Relaxed surfaces of Sc2MgO (P63/mmc)

Miller indices refer to the conventional cell with roughly a = 3.2 Å, c = 15.3 Å. A slab's termination, or an adsorbate's site, needn't be the most stable one. Unless it was free, the lattice is the bulk crystal's, which may come from another functional.

A (0001) slab (2 Mg, 2 O and 4 Sc atoms), relaxed in r2SCAN with the first 3 atoms held:
8
Lattice="3.2346 0 0 -1.6173 2.8012 0 0 0 27.6164" pbc="T T F"
O 0 0 11.288
Sc 0 1.867 12.491
Mg 1.617 0.934 15.125
Mg 0 1.867 7.499
Sc 1.617 0.934 10.041
Sc 0 1.867 17.757
O 0 0 18.92
Sc 1.617 0.934 20.198

A (10-10) slab (8 Mg, 8 O and 16 Sc atoms), relaxed in r2SCAN:
32
Lattice="3.2346 0 0 0 15.3508 0 0 0 27.0385" pbc="T T F"
Mg 1.617 11.513 7.589
Sc 0 8.868 8.521
Sc 0 14.159 8.521
O 1.617 0.016 9.234
O 1.617 7.66 9.234
Sc 0 1.151 10.294
Sc 0 6.525 10.294
Mg 0 11.513 10.284
Mg 1.617 3.838 11.178
Sc 1.617 8.901 11.179
Sc 1.617 14.125 11.179
O 0 0.013 12.162
O 0 7.663 12.162
Sc 1.617 1.214 13.022
Sc 1.617 6.462 13.022
Mg 1.617 11.513 13.074
Mg 0 3.838 13.965
Sc 0 8.889 14.016
Sc 0 14.137 14.016
O 1.617 7.688 14.876
O 1.617 15.338 14.876
Sc 0 1.226 15.859
Sc 0 6.45 15.859
Mg 0 11.513 15.86
Sc 1.617 8.826 16.744
Sc 1.617 14.2 16.744
Mg 1.617 3.838 16.754
O 0 7.691 17.804
O 0 15.335 17.804
Sc 1.617 1.192 18.517
Sc 1.617 6.483 18.517
Mg 0 3.838 19.449

A (10-11) slab (8 Mg, 8 O and 16 Sc atoms), relaxed in r2SCAN with the first 13 atoms held:
32
Lattice="3.2346 0 0 1.6173 15.6043 0 0 0 26.8277" pbc="T T F"
O 3.235 14.096 11.34
Mg 1.617 10.153 11.57
Sc 3.235 7.394 12.016
Sc 1.617 15.112 12.475
O 1.617 6.042 12.718
Sc 3.235 12.577 12.961
Sc 3.235 4.691 13.421
Mg 1.617 1.932 13.866
O 1.617 13.593 14.096
Mg 3.235 9.65 14.326
Sc 1.617 6.891 14.771
Sc 3.235 14.609 15.231
O 3.235 5.539 15.474
Sc 3.235 13.556 7.648
O 1.617 14.639 8.508
Mg 3.235 10.608 8.831
Sc 1.617 7.842 9.366
Sc 3.235 15.569 9.755
O 3.235 6.536 9.87
Sc 1.617 13.047 10.19
Sc 1.617 5.218 10.711
Mg 3.235 2.429 11.127
Sc 1.617 12.09 15.746
Sc 1.617 4.154 16.178
Mg 3.235 1.418 16.591
O 3.235 13.141 16.907
Mg 1.617 9.066 16.994
Sc 3.235 6.335 17.484
Sc 1.617 14.137 17.879
O 1.617 5.032 18.317
Sc 3.235 3.722 18.82
Mg 1.617 0.97 19.256

A (10-13) slab (20 Mg, 20 O and 40 Sc atoms), relaxed in r2SCAN:
80
Lattice="3.2346 0 0 0 35.001 0 0 0 27.1856" pbc="T T F"
O 0 34.802 7.737
Sc 0 32.965 8.547
Sc 1.617 0.625 8.595
Mg 1.617 3.88 8.559
O 1.617 8.148 8.614
Sc 0 9.535 8.574
Sc 1.617 15.485 8.574
Mg 0 21.341 8.577
O 0 25.62 8.617
Sc 1.617 27.009 8.566
Sc 0 18.021 8.864
Mg 0 29.814 8.891
Sc 0 6.639 9.005
Mg 1.617 12.308 8.968
Sc 1.617 24.106 9.005
O 1.617 33.713 9.804
O 0 16.1 9.998
Mg 0 2.451 10.868
Sc 1.617 8.263 10.926
Mg 1.617 19.94 10.929
Sc 0 25.753 10.923
Sc 1.617 31.705 10.921
Sc 0 14.16 11.002
O 0 6.724 11.196
O 1.617 24.215 11.192
Sc 1.617 5.249 11.347
Sc 1.617 16.748 11.299
Sc 0 22.727 11.349
Sc 0 34.257 11.275
Mg 0 10.968 11.398
Mg 1.617 28.495 11.355
O 1.617 14.789 12.392
O 0 32.331 12.351
Mg 1.617 1.137 13.332
Sc 0 6.9 13.37
Mg 0 18.622 13.358
Sc 1.617 24.393 13.362
Sc 0 30.384 13.389
Sc 1.617 12.825 13.473
O 1.617 5.387 13.593
O 0 22.888 13.593
Sc 1.617 32.951 13.713
Sc 0 3.875 13.816
Sc 0 15.392 13.796
Sc 1.617 21.383 13.824
Mg 0 27.154 13.828
Mg 1.617 9.638 13.854
O 0 13.445 14.835
O 1.617 30.987 14.794
Sc 1.617 5.526 15.838
Mg 1.617 17.281 15.83
Sc 0 23.049 15.837
Mg 0 34.808 15.787
Sc 0 11.519 15.911
Sc 1.617 29.028 15.887
O 0 4.051 15.989
O 1.617 21.561 15.994
Sc 0 31.616 16.184
Sc 1.617 2.512 16.26
Mg 0 8.324 16.317
Sc 1.617 14.071 16.264
Sc 0 20.023 16.262
Mg 1.617 25.836 16.257
O 0 29.676 17.188
O 1.617 12.063 17.381
Sc 0 4.136 18.181
Sc 1.617 21.67 18.181
Mg 1.617 33.468 18.218
Mg 0 15.962 18.295
Sc 0 27.755 18.322
Sc 0 1.24 18.612
O 1.617 2.627 18.572
Mg 1.617 6.895 18.626
Sc 1.617 10.15 18.59
Sc 0 12.811 18.639
Sc 1.617 18.767 18.62
O 0 20.156 18.569
Mg 0 24.435 18.609
Sc 1.617 30.291 18.611
O 0 10.974 19.449

A (10-12) slab (8 Mg, 8 O and 16 Sc atoms), relaxed in r2SCAN with the first 12 atoms held:
32
Lattice="3.2346 0 0 0 16.3412 0 0 0 24.6007" pbc="T T F"
Sc 0 7.7 10.959
Mg 1.617 10.495 10.985
O 1.617 6.25 11.423
O 0 14.42 11.423
Mg 1.617 2.005 11.862
Sc 0 4.799 11.888
Sc 1.617 15.231 12.713
Sc 0 12.65 12.765
Sc 1.617 6.74 13.59
Mg 0 9.535 13.616
O 0 5.29 14.055
O 1.617 13.46 14.055
Sc 1.617 0.742 7.546
Sc 0 14.56 7.531
Sc 1.617 8.599 8.433
Mg 0 11.439 8.397
O 0 7.224 8.709
O 1.617 15.365 8.868
Mg 0 2.982 9.265
Sc 1.617 5.771 9.303
Sc 1.617 13.588 10.144
Sc 0 16.202 10.065
Mg 0 1.065 14.412
Sc 1.617 3.814 14.536
Sc 0 14.342 15.327
Sc 1.617 11.667 15.55
Mg 1.617 8.512 16.147
Sc 0 5.756 16.167
O 0 12.574 16.266
O 1.617 4.357 16.788
Mg 1.617 0.297 16.942
Sc 0 2.988 17.078

A (20-21) slab (16 Mg, 16 O and 32 Sc atoms), relaxed in r2SCAN with the first 28 atoms held:
64
Lattice="3.2346 0 0 1.6173 30.8292 0 0 0 27.9113" pbc="T T F"
Sc 1.617 28.952 11.634
Mg 1.617 10.872 11.86
O 3.235 22.422 11.976
Mg 3.235 3.143 12.092
Sc 1.617 15.892 12.318
Sc 3.235 8.163 12.55
O 3.235 30.066 12.674
Sc 1.617 21.139 12.797
Sc 3.235 13.41 13.029
Mg 1.617 26.159 13.255
O 1.617 6.88 13.371
Mg 3.235 18.43 13.487
Sc 3.235 0.35 13.713
Sc 3.235 23.451 13.945
O 1.617 14.524 14.068
Sc 3.235 5.597 14.192
Sc 3.235 28.698 14.424
Mg 3.235 10.617 14.65
O 1.617 22.167 14.766
Mg 1.617 2.889 14.882
Sc 3.235 15.637 15.108
Sc 1.617 7.909 15.34
O 1.617 29.811 15.463
Sc 3.235 20.884 15.586
Sc 1.617 13.156 15.819
Mg 3.235 25.904 16.044
O 3.235 6.626 16.161
Mg 1.617 18.176 16.277
Sc 3.235 13.925 7.666
Mg 1.617 26.661 7.811
O 1.617 15.08 8.417
Sc 3.235 23.936 8.49
Sc 3.235 29.222 8.972
Mg 3.235 11.094 9.099
O 1.617 22.668 9.104
Sc 3.235 16.114 9.584
O 1.617 30.356 9.802
Sc 1.617 8.379 9.872
Sc 3.235 21.437 10.05
Sc 1.617 13.647 10.237
O 3.235 7.123 10.488
Mg 3.235 26.425 10.491
Mg 1.617 18.69 10.721
Sc 1.617 0.566 10.959
Sc 1.617 23.735 11.151
O 3.235 14.799 11.319
Sc 1.617 5.884 11.444
Sc 1.617 0.117 16.515
Sc 1.617 23.165 16.694
O 3.235 14.316 16.893
Sc 1.617 5.308 16.984
Sc 1.617 28.487 17.176
Mg 1.617 10.269 17.361
O 3.235 21.933 17.643
Mg 3.235 2.627 17.652
Sc 1.617 15.39 17.781
Sc 3.235 7.593 18.096
Sc 1.617 20.669 18.258
O 3.235 29.524 18.333
O 1.617 6.367 19.039
Mg 3.235 17.947 18.957
Sc 1.617 30.654 19.169
Sc 3.235 5.102 19.651
Mg 1.617 2.378 20.33

A (20-23) slab (16 Mg, 16 O and 32 Sc atoms), relaxed in r2SCAN with the first 31 atoms held:
64
Lattice="3.2346 0 0 1.6173 31.831 0 0 0 27.0381" pbc="T T F"
Sc 1.617 30.526 11.237
Mg 1.617 9.379 11.258
Sc 3.235 20.063 11.278
O 3.235 13.327 11.37
Sc 3.235 6.592 11.463
Mg 1.617 17.275 11.483
Sc 3.235 27.959 11.503
O 1.617 5.184 12.046
Sc 3.235 3.777 12.628
Sc 1.617 14.241 12.588
Mg 3.235 24.925 12.608
O 1.617 28.873 12.721
Mg 1.617 0.99 12.834
Sc 1.617 22.137 12.814
Sc 3.235 11.673 12.854
O 3.235 20.73 13.396
Sc 3.235 29.787 13.939
Mg 3.235 8.64 13.959
Sc 1.617 19.323 13.979
O 1.617 12.588 14.072
Sc 1.617 5.852 14.164
Mg 3.235 16.536 14.184
Sc 1.617 27.219 14.205
O 3.235 4.445 14.747
Sc 1.617 3.038 15.33
Sc 3.235 13.502 15.29
Mg 1.617 24.185 15.31
O 3.235 28.133 15.423
Mg 3.235 0.25 15.535
Sc 3.235 21.398 15.515
Sc 1.617 10.934 15.555
Sc 3.235 13.114 7.644
Mg 3.235 10.078 8.573
O 1.617 14.117 8.595
Sc 1.617 7.279 8.86
Sc 1.617 28.638 8.996
O 3.235 5.935 9.247
Sc 3.235 14.934 9.919
Mg 1.617 25.628 9.935
Sc 1.617 4.556 9.966
O 3.235 29.593 9.964
Sc 1.617 12.385 10.134
Mg 3.235 1.806 10.224
Sc 3.235 22.818 10.215
O 1.617 21.464 10.592
O 1.617 20.008 16.066
Mg 1.617 7.831 16.569
Sc 1.617 29.093 16.644
Sc 3.235 18.556 16.671
Sc 3.235 5.08 16.824
O 3.235 11.885 16.815
Mg 1.617 15.789 16.847
Sc 3.235 26.512 16.945
O 1.617 3.703 17.545
Sc 3.235 2.361 17.935
Sc 1.617 12.784 17.877
Mg 3.235 23.376 17.914
Sc 1.617 20.608 18.157
O 1.617 27.454 18.193
Mg 3.235 31.408 18.211
O 3.235 19.239 18.881
Sc 3.235 28.421 19.159
Sc 1.617 17.891 19.259
Mg 3.235 15.099 19.452
